Relaxed point defects in BiCsO2 (C2/c)

Each is one defect in a periodic cell, named by the atoms that it adds and removes. Nearby atoms may have rearranged, and its site needn't be the most stable one. Unless it was free, the lattice is the bulk crystal's, which may come from another functional.

Cs in place of one Bi atom (Bi11Cs13O24, charge -1, atomic moments summing to 0.8 μB), loosely relaxed in r2SCAN:
48
Lattice="-3.1946 9.4038 5.051 -3.1946 -9.4038 5.051 9.27 4.7019 4.9664" pbc="T T T"
Cs 1.645 -1.296 3.695
O -0.804 0.426 3.749
Cs 5.988 3.426 3.804
Bi 1.774 3.832 3.802
O 4.27 0.491 3.931
O 0.178 -4.203 3.981
Cs -2.491 3.403 3.954
O 0.124 5.105 3.99
O -1.981 8.402 5.833
O 1.77 4.162 6.06
Bi 4.258 0.827 6.224
Cs 8.395 6.232 6.222
Bi 0.12 -3.904 6.288
Cs -3.942 -3.365 6.307
O -2.378 -0.48 6.328
Bi -3.93 0.825 6.301
Cs 0.097 1.264 6.314
Bi 0.161 5.508 6.293
Cs 4.345 5.947 6.311
O -1.445 -5.287 6.506
O 2.707 -0.587 6.48
O 2.731 8.944 6.487
O 6.483 3.928 6.592
O -1.446 4.19 6.55
O 4.318 0.456 8.533
O 0.129 -4.191 8.586
Cs 6.96 -1.233 8.6
O -4.051 0.716 8.631
O 0.204 5.173 8.575
O 4.327 9.931 8.553
Bi 6.867 3.821 8.659
Bi 2.732 -0.889 8.751
Cs 2.817 3.336 8.752
Bi -1.417 3.869 8.826
Bi 2.712 8.608 8.761
Cs -1.507 -1.356 8.899
O 1.141 0.434 9.025
O 5.26 5.187 9.05
O 2.711 8.965 11.039
O 2.768 -0.588 11.103
O -1.43 4.224 11.122
Cs 1.151 6.056 11.216
Bi 1.198 0.791 11.303
Cs -3.036 1.323 11.332
Cs 5.238 10.89 11.27
O 3.793 4.064 11.508
Bi 3.697 4.011 13.772
O 2.051 5.203 13.775

Bi in place of one O atom (Bi13Cs12O23, charge +1), loosely relaxed in r2SCAN:
48
Lattice="-3.1946 9.4038 5.051 -3.1946 -9.4038 5.051 9.27 4.7019 4.9664" pbc="T T T"
Bi -0.745 0.712 1.235
O -0.789 0.523 3.633
Cs 1.817 -1.393 3.731
Bi 1.747 3.911 3.715
Cs -2.374 -6.102 3.846
Bi -2.37 -0.788 3.76
Cs 5.867 3.269 3.778
Cs -2.287 3.395 3.762
O 0.223 -4.303 3.963
O 4.31 0.486 3.982
O 0.163 5.243 3.959
O 1.834 4.252 6.018
Cs 4.379 6.021 6.127
O -2.437 8.722 6.053
Bi 0.142 -3.929 6.227
Cs 0.603 1.356 6.152
Cs -3.99 -3.345 6.309
Bi 4.492 0.67 6.275
Bi 0.201 5.537 6.306
Cs -3.934 5.864 6.316
O 2.731 8.96 6.382
O -1.511 -5.183 6.486
O 2.823 -0.558 6.531
O -1.315 4.106 6.523
O 6.932 4.026 6.575
Bi -2.785 1.183 7.23
O 0.165 -4.183 8.531
O 4.301 9.878 8.525
O 4.455 0.446 8.589
O 0.256 5.311 8.565
Bi 2.677 8.552 8.635
Cs 2.655 3.242 8.669
Bi 2.812 -0.827 8.841
O -3.971 0.33 8.828
Bi -1.29 3.848 8.83
O 5.231 5.197 8.754
Cs -1.275 -1.516 8.924
O 5.227 -4.268 9.022
O 1.223 0.524 8.995
Bi 4.151 5.937 10.483
O 2.768 8.607 11.014
O 2.789 -0.451 11.11
O -1.503 4.096 11.179
Bi 1.168 0.864 11.296
Cs -3.019 1.347 11.392
O 3.422 4.232 11.504
Cs 0.761 5.98 11.454
Bi 3.605 3.79 13.714

Bi in place of one O atom (Bi13Cs12O23, charge +3), loosely relaxed in r2SCAN:
48
Lattice="-3.1946 9.4038 5.051 -3.1946 -9.4038 5.051 9.27 4.7019 4.9664" pbc="T T T"
Cs 5.87 3.362 3.584
Cs 2.016 -1.309 3.724
O -0.963 -0.675 3.84
Bi 1.736 4.011 3.814
O 0.027 -4.286 3.967
O 4.412 0.654 3.971
O 0.007 5.147 4.02
Bi -0.934 -1.033 5.924
O 1.823 4.546 6.047
O 1.674 -4.981 6.065
Bi 8.53 5.416 6.092
O -2.343 8.821 6.052
Bi -0.12 -3.99 6.15
Bi 4.36 0.943 6.247
Cs 4.369 6.132 6.195
Bi -3.797 0.579 6.313
O 6.869 4.106 6.269
Bi 0.015 5.589 6.29
Cs -3.865 5.958 6.27
O 2.743 -0.366 6.433
O -1.587 -5.39 6.519
Cs 0.68 1.857 6.483
O -1.427 4.082 6.569
O 2.737 9.006 6.58
Bi 6.373 3.37 8.182
O -0.036 -3.908 8.368
Cs 6.827 -1.384 8.627
O -3.856 0.321 8.571
O 4.281 0.664 8.553
O 0.087 5.277 8.578
O 4.447 9.907 8.574
Bi 2.707 -0.72 8.722
Bi -5.535 -0.903 8.814
Bi -1.447 3.891 8.832
Cs 6.811 7.967 8.779
Bi 2.775 8.664 8.836
Cs 2.624 3.602 8.933
O 5.378 -4.149 9.02
O 1.085 0.57 9.032
O 5.357 4.983 8.967
Cs -1.424 -1.336 9.265
O 2.701 -0.575 11.055
O 2.774 9.033 11.117
Cs 5.108 1.099 11.333
Cs 1.052 6.157 11.346
Bi 1.2 0.847 11.351
Cs -3.046 1.367 11.365
O 3.704 4.246 11.523

Bi in place of one O atom (Bi13Cs12O23, charge -1), loosely relaxed in r2SCAN:
48
Lattice="-3.1946 9.4038 5.051 -3.1946 -9.4038 5.051 9.27 4.7019 4.9664" pbc="T T T"
O -0.892 0.6 3.131
Cs -2.229 -6.019 3.66
Cs 5.957 3.361 3.694
Cs 1.615 -1.225 3.756
Bi 1.812 3.866 3.843
Cs -2.429 3.166 3.87
O 0.221 -4.289 4.01
O 4.323 0.601 4.058
O 0.145 5.11 4.081
Bi -1.634 -1.305 5.919
O 6.698 4.89 5.973
Bi 8.551 5.817 5.956
O -2.508 8.931 5.97
O 1.81 4.266 6.145
Bi 0.231 -3.965 6.339
Bi -3.867 0.611 6.279
Cs -3.812 5.985 6.303
Cs 4.153 6.169 6.321
Bi 4.321 0.858 6.352
Cs 0.47 1.567 6.4
Bi 0.103 5.451 6.377
O 2.744 -0.52 6.485
O -1.439 4.067 6.543
O -1.355 -5.336 6.6
O 2.677 9.145 6.617
Bi 6.728 3.932 8.088
O -3.935 0.417 8.613
O 4.314 0.359 8.605
O 0.185 5.067 8.622
O 4.414 9.935 8.621
O 0.172 -4.175 8.662
Bi 2.637 -0.894 8.766
Cs 2.814 3.362 8.848
Bi -1.417 3.734 8.896
O 5.224 5.178 8.868
Bi 2.74 8.69 8.853
O 1.138 0.547 9.07
Cs -1.557 -1.396 9.317
O 2.612 -0.669 11.104
O -1.363 3.997 11.118
O 2.798 9.035 11.122
Cs 1.157 6.07 11.236
Bi 1.221 0.862 11.367
Cs 5.128 0.886 11.417
Cs -3.134 1.331 11.416
O 3.7 4.083 11.463
Bi 3.684 3.838 13.743
O 2.191 5.284 13.802

Bi in place of one O atom (Bi13Cs12O23, charge -3), loosely relaxed in r2SCAN:
48
Lattice="-3.1946 9.4038 5.051 -3.1946 -9.4038 5.051 9.27 4.7019 4.9664" pbc="T T T"
O -0.851 0.598 3.165
Cs -2.282 -5.884 3.717
Cs 1.682 -1.322 3.728
Cs 5.985 3.44 3.766
Bi 1.898 3.842 3.863
O 4.313 0.623 4.099
O 0.203 5.064 4.074
Bi -1.55 -1.655 5.744
O 6.676 5.097 5.998
Bi 8.609 5.802 5.978
O -2.558 8.827 5.97
O 5.954 -0.174 6.136
Cs 0.239 1.408 6.242
O 1.815 4.142 6.199
Bi 0.331 -4.024 6.285
Bi 4.219 0.985 6.322
Cs -3.75 5.936 6.336
Bi 0.149 5.386 6.384
Cs 4.096 6.194 6.392
O 2.719 -0.489 6.453
O -1.402 4.025 6.48
O -1.25 -5.415 6.644
O 2.651 9.024 6.636
Bi 6.741 3.918 8.117
O 4.182 0.457 8.613
O 0.223 4.999 8.618
O 4.38 9.987 8.61
Bi 2.567 -0.872 8.738
O -4.047 0.733 8.705
O 0.163 -4.121 8.766
Cs 6.848 7.88 8.774
Cs 2.852 3.337 8.909
Bi -1.289 3.539 8.912
O 5.263 5.234 8.903
O 1.011 0.511 9.015
Bi 2.783 8.671 8.992
O -2.86 4.913 9.082
Cs -1.644 -1.297 9.177
O 2.547 -0.623 11.074
O -1.186 3.737 11.06
Bi 5.299 5.747 11.135
Cs 1.179 6.062 11.243
Bi 1.091 0.854 11.345
Cs 5.135 0.752 11.43
O 3.731 4.312 11.448
Cs -3.115 1.296 11.47
Bi 3.769 3.969 13.657
O 2.136 5.253 13.823

Bi in place of one O atom (Bi13Cs12O23, charge +2, atomic moments summing to 0.7 μB), loosely relaxed in r2SCAN:
48
Lattice="-3.1946 9.4038 5.051 -3.1946 -9.4038 5.051 9.27 4.7019 4.9664" pbc="T T T"
Bi -0.721 0.742 1.23
O -0.754 0.383 3.611
Cs 1.863 -1.421 3.708
Cs -2.296 3.332 3.707
Bi 1.738 3.913 3.713
Cs 5.853 3.271 3.763
Cs -2.401 -6.041 3.871
O 0.201 -4.229 3.985
O 4.347 0.513 3.998
O 0.101 5.188 3.991
O 1.805 4.232 6.022
O -2.371 8.804 6.012
Cs 0.658 1.319 6.126
O 1.653 -5.226 6.161
Cs -3.898 5.818 6.239
Cs 4.335 6.007 6.165
Bi 0.097 -3.837 6.261
Bi 4.557 0.621 6.293
Bi 0.097 5.397 6.301
O 2.689 9.004 6.371
O -1.546 -5.104 6.507
O 2.864 -0.569 6.515
O 6.952 4.017 6.491
O -1.368 3.901 6.577
Bi -2.767 1.401 7.268
O 0.129 -4.143 8.544
O 4.311 9.816 8.488
O 4.444 0.424 8.611
Bi 6.929 3.792 8.596
O 0.211 5.19 8.612
Bi 2.654 8.534 8.583
Cs 2.657 3.212 8.661
Bi 2.794 -0.853 8.832
O -3.876 0.406 8.788
O 5.339 5.134 8.862
O 5.257 -4.205 9.025
Cs -1.312 -1.508 8.975
O 1.201 0.498 8.985
Bi -1.37 3.848 8.951
Bi 4.151 6.067 10.424
O 2.813 8.53 11.007
O 2.762 -0.484 11.093
Bi 1.166 0.861 11.273
Cs 5.214 1.357 11.297
Cs -3.052 1.378 11.449
O 3.516 4.384 11.501
Cs 0.783 5.998 11.463
Bi 3.658 3.896 13.707

Bi in place of one Cs atom (Bi13Cs11O24, charge +2), loosely relaxed in r2SCAN:
48
Lattice="-3.1946 9.4038 5.051 -3.1946 -9.4038 5.051 9.27 4.7019 4.9664" pbc="T T T"
O -0.242 5.446 3.371
O -0.848 0.578 3.491
Bi 1.401 4.057 3.464
Cs -2.278 -6.244 3.688
Bi -2.341 -0.889 3.741
Cs 5.794 3.465 3.718
O 0.105 -4.246 3.913
Cs 1.774 -1.207 3.88
O 4.384 0.523 4.023
O 1.458 4.445 5.727
Bi 0.032 -3.756 6.144
O -2.245 -0.5 6.058
Bi 8.422 5.502 6.199
Cs 4.155 5.929 6.191
O -2.37 8.901 6.235
O -1.664 -5.005 6.262
Bi 4.477 0.828 6.284
Cs 0.137 1.377 6.263
Bi -0.147 5.63 6.273
O 6.821 4.18 6.437
O -1.541 4.121 6.503
O 3.012 8.978 6.509
O 2.884 -0.479 6.735
O -0.084 -4.15 8.396
O 0.067 5.395 8.445
O -3.971 0.179 8.641
Cs 2.624 3.403 8.626
O 4.379 10.014 8.652
Cs -1.29 -1.269 8.828
O 4.548 0.674 8.769
Bi -1.435 3.923 8.842
Bi 2.82 8.62 8.773
Bi 2.933 -0.649 8.942
Cs 6.693 7.914 8.872
O 5.196 4.944 8.985
Bi -5.516 -1.119 9.176
O 1.371 0.68 9.229
O -1.49 4.352 11.069
O 2.771 8.818 11.111
Bi 5.136 1.187 11.242
O 3.237 0.105 11.342
Bi 5.147 5.012 11.308
Cs 1.09 6.052 11.345
Cs -2.99 1.332 11.357
Cs 5.172 10.714 11.378
Bi 1.274 1.081 11.48
O 4.129 3.117 11.505
O 2.163 4.928 13.995

Bi in place of one Cs atom (Bi13Cs11O24, charge +1, atomic moments summing to 0.7 μB), loosely relaxed in r2SCAN:
48
Lattice="-3.1946 9.4038 5.051 -3.1946 -9.4038 5.051 9.27 4.7019 4.9664" pbc="T T T"
O -0.804 0.692 3.425
O 0.027 5.537 3.423
Bi 1.524 4.054 3.598
Cs -2.333 -6.256 3.702
Cs 5.773 3.434 3.735
Bi -2.268 -0.81 3.803
O 0.071 -4.316 3.911
Cs 1.726 -1.215 3.912
O 4.289 0.492 4.031
O 1.569 4.486 5.891
O -2.178 -0.185 6.04
Bi 8.437 5.473 6.149
Bi 0.012 -3.862 6.154
Bi -3.927 -3.583 6.241
Cs 4.23 6.012 6.226
O -2.382 8.836 6.194
Bi 4.402 0.827 6.307
Cs 0.224 1.468 6.267
Bi -0.04 5.708 6.336
O -1.478 -5.32 6.371
O -1.498 4.246 6.485
O 6.845 4.163 6.459
O 2.839 8.927 6.504
O 2.807 -0.463 6.714
O 0.037 -4.164 8.44
O 0.077 5.418 8.504
O -4.009 0.183 8.617
O 4.265 10.046 8.617
Cs -1.292 -1.26 8.741
Cs 2.655 3.416 8.698
O 4.485 0.659 8.753
Bi -1.421 3.919 8.82
Cs 6.76 8.058 8.808
Bi 2.748 8.622 8.774
Bi 2.838 -0.63 9
O 5.208 4.942 8.969
Bi -5.501 -1.194 9.128
O 1.207 0.673 9.107
O -1.441 4.333 11.031
O 2.724 8.838 11.121
O 2.919 0.01 11.225
Cs -3.033 1.293 11.34
Bi 5.109 5.006 11.294
Bi 1.104 1.049 11.393
Cs 1.034 6.079 11.394
Cs 5.127 10.701 11.373
O 4.264 3.031 11.505
O 2.156 4.818 13.917
